Relaxed point defects in La2MgO4 (Cmce)

Each is one defect in a periodic cell, named by the atoms that it adds and removes. Nearby atoms may have rearranged, and its site needn't be the most stable one. Unless it was free, the lattice is the bulk crystal's, which may come from another functional.

Sb in place of one O atom (La64Mg32O127Sb, charge -1), relaxed in r2SCAN:
224
Lattice="11.0206 0 -11.1994 11.0206 0 11.1994 11.0206 -12.4696 0" pbc="T T T"
O 17.9 -6.314 -9.792
O 12.434 -0.559 -9.76
O 16.537 -4.006 -8.662
O 19.193 -10.285 -8.631
Mg 16.533 -6.242 -8.393
La 13.808 -4.51 -8.436
Mg 13.781 -0.039 -8.408
La 19.29 -7.954 -8.346
La 11.017 -1.735 -8.288
La 22.036 -10.675 -8.06
O 16.559 -8.431 -8.093
O 13.958 -2.252 -7.973
O 17.896 -12.321 -6.989
O 20.644 -12.346 -6.971
O 23.435 -12.347 -6.974
O 15.161 -6.085 -6.994
O 17.909 -6.077 -6.997
O 12.41 -6.044 -6.994
O 13.746 -8.435 -5.861
O 19.291 -8.423 -5.912
O 11.016 -2.201 -5.786
O 16.606 -2.17 -5.847
La 16.549 -7.919 -5.655
Mg 16.519 -12.435 -5.595
La 22.04 -7.908 -5.578
Mg 13.791 -6.215 -5.597
Mg 19.288 -6.218 -5.607
La 11.021 -4.524 -5.555
La 16.537 -4.494 -5.555
La 8.226 -1.698 -5.633
La 13.817 -1.699 -5.631
Mg 11.02 -0.058 -5.565
La 19.239 -10.738 -5.539
La 24.84 -10.739 -5.539
O 22.043 -10.264 -5.388
O 16.602 -10.23 -5.308
O 13.882 -4.005 -5.308
O 19.27 -4.015 -5.317
O 15.151 -6.432 -4.188
O 17.91 -6.372 -4.203
O 20.652 -6.374 -4.191
O 23.43 -6.38 -4.191
O 12.41 -6.262 -4.223
O 6.88 -0.146 -4.193
O 9.642 -0.108 -4.181
O 12.399 -0.113 -4.182
O 15.161 -0.141 -4.192
O 17.906 -0.063 -4.2
O 16.514 -4.012 -3.161
O 22.046 -4.026 -3.163
O 13.706 -10.249 -3.056
O 19.244 -10.231 -3.133
O 24.829 -10.23 -3.134
O 11.03 -3.975 -3.079
La 22.042 -10.758 -2.879
La 16.572 -10.739 -2.87
La 27.512 -10.738 -2.871
Mg 11.02 -6.109 -2.863
La 8.227 -4.481 -2.89
La 13.81 -4.48 -2.888
La 19.268 -4.52 -2.891
Mg 13.783 -12.457 -2.799
Mg 19.287 -12.448 -2.792
Mg 24.794 -12.447 -2.792
O 11.008 -8.328 -2.813
Mg 16.53 -6.207 -2.802
Mg 22.041 -6.181 -2.799
La 5.483 -1.713 -2.775
La 11.019 -1.693 -2.769
La 16.557 -1.711 -2.772
La 13.765 -7.938 -2.748
La 19.281 -7.928 -2.734
La 24.805 -7.928 -2.734
O 19.104 -2.232 -2.618
O 16.553 -8.423 -2.509
O 22.036 -8.445 -2.534
O 8.297 -2.169 -2.513
O 13.752 -2.168 -2.512
O 15.195 -12.279 -1.415
O 17.926 -12.272 -1.393
O 26.155 -12.267 -1.393
O 28.887 -12.281 -1.414
O 20.665 -12.233 -1.395
O 23.417 -12.237 -1.395
O 17.913 -6.058 -1.402
O 20.664 -6.05 -1.397
O 23.418 -6.055 -1.397
O 9.604 -6.012 -1.44
O 12.437 -6.022 -1.441
O 6.862 -5.92 -1.403
O 15.178 -5.914 -1.402
O 20.63 -0.109 -1.401
O 7.941 -8.375 -0.358
O 14.108 -8.373 -0.355
O 22.02 -2.38 -0.421
O 19.326 -8.436 -0.331
O 24.761 -8.436 -0.33
O 5.55 -2.2 -0.329
O 16.484 -2.2 -0.326
O 11.016 -2.125 -0.322
La 11.015 -7.449 -0.174
La 16.527 -7.922 -0.072
La 22.04 -7.944 -0.076
La 27.557 -7.923 -0.071
La 2.807 -1.721 -0.105
La 8.264 -1.671 -0.07
La 13.779 -1.672 -0.069
La 19.242 -1.719 -0.104
Mg 22.04 -12.419 0.008
La 13.999 -10.707 0.047
La 30.092 -10.709 0.047
Mg 19.288 -6.227 0.008
Mg 24.793 -6.227 0.008
Mg 8.217 -6.133 -0.003
Mg 13.823 -6.136 -0.003
Mg 22.042 -0.373 0.027
Mg 5.547 -0.026 0
Mg 16.495 -0.024 0.001
La 19.284 -10.728 0.086
La 24.796 -10.727 0.085
La 22.042 -4.561 0.089
La 5.468 -4.505 0.083
La 16.577 -4.505 0.084
La 11.023 -4.33 0.091
Sb 11.027 -10.209 0.223
O 16.586 -10.245 0.326
O 22.042 -10.231 0.346
O 27.5 -10.244 0.327
O 8.365 -3.963 0.331
O 13.658 -3.962 0.33
O 19.217 -4.037 0.331
O 24.85 -4.037 0.33
O 9.614 -6.366 1.414
O 12.425 -6.372 1.414
O 17.915 -6.404 1.415
O 20.665 -6.42 1.409
O 23.417 -6.425 1.41
O 26.168 -6.399 1.414
O 15.162 -6.307 1.407
O 20.628 -0.541 1.441
O 4.151 -0.152 1.39
O 6.897 -0.17 1.412
O 9.641 -0.154 1.407
O 12.399 -0.159 1.406
O 15.143 -0.164 1.413
O 17.89 -0.151 1.391
O 19.305 -10.229 2.511
O 24.768 -10.229 2.511
O 11.023 -3.968 2.464
O 16.535 -4.007 2.539
O 22.045 -4.04 2.539
O 13.87 -10.288 2.565
Mg 19.286 -12.462 2.812
Mg 24.795 -12.463 2.811
La 16.529 -10.74 2.769
La 22.041 -10.713 2.773
La 27.553 -10.74 2.769
Mg 11.019 -6.217 2.826
Mg 16.527 -6.244 2.805
Mg 22.041 -6.234 2.819
La 8.251 -4.492 2.763
La 13.787 -4.495 2.763
La 19.249 -4.51 2.764
Mg 19.278 -0.036 2.793
La 13.772 -7.957 2.853
La 19.309 -7.925 2.887
La 24.777 -7.925 2.887
La 5.506 -1.701 2.896
La 11.017 -1.658 2.891
La 16.533 -1.701 2.895
O 16.493 -8.431 3.103
O 13.794 -2.187 3.149
O 22.037 -8.423 3.152
O 8.256 -2.186 3.151
O 19.114 -2.249 3.222
O 11.016 -8.369 3.323
O 15.164 -12.318 4.211
O 17.914 -12.251 4.209
O 20.665 -12.285 4.203
O 23.416 -12.291 4.202
O 26.166 -12.245 4.209
O 15.151 -6.074 4.201
O 17.899 -6.093 4.205
O 9.634 -5.992 4.199
O 12.404 -5.995 4.199
O 20.65 -6.04 4.204
O 13.774 -8.424 5.285
O 19.328 -8.434 5.34
O 11.015 -2.183 5.303
O 16.449 -2.169 5.351
La 16.508 -7.92 5.543
Mg 22.04 -12.462 5.601
Mg 16.542 -12.435 5.605
La 22.039 -7.939 5.624
Mg 13.771 -6.218 5.591
Mg 19.27 -6.214 5.602
La 11.021 -4.488 5.649
La 16.525 -4.495 5.643
La 8.242 -1.707 5.568
La 13.8 -1.707 5.567
La 19.31 -10.752 5.668
La 24.767 -10.752 5.669
O 22.046 -10.261 5.856
O 16.467 -10.23 5.891
O 13.784 -4.015 5.881
O 19.165 -4.004 5.888
O 15.151 -6.369 6.995
O 17.91 -6.437 7.011
O 20.65 -6.25 6.975
O 9.632 -0.14 6.991
O 12.406 -0.145 6.992
O 15.155 -0.058 7
O 16.557 -4.014 8.037
O 19.342 -10.25 8.139
La 22.039 -10.717 8.316
La 13.791 -4.52 8.307
Mg 19.277 -12.454 8.401
La 19.299 -7.939 8.449
Mg 16.531 -6.209 8.396
La 11.016 -1.695 8.427
O 13.967 -2.233 8.578
O 16.497 -8.423 8.691
O 15.148 -6.053 9.798
O 12.432 -0.124 9.799
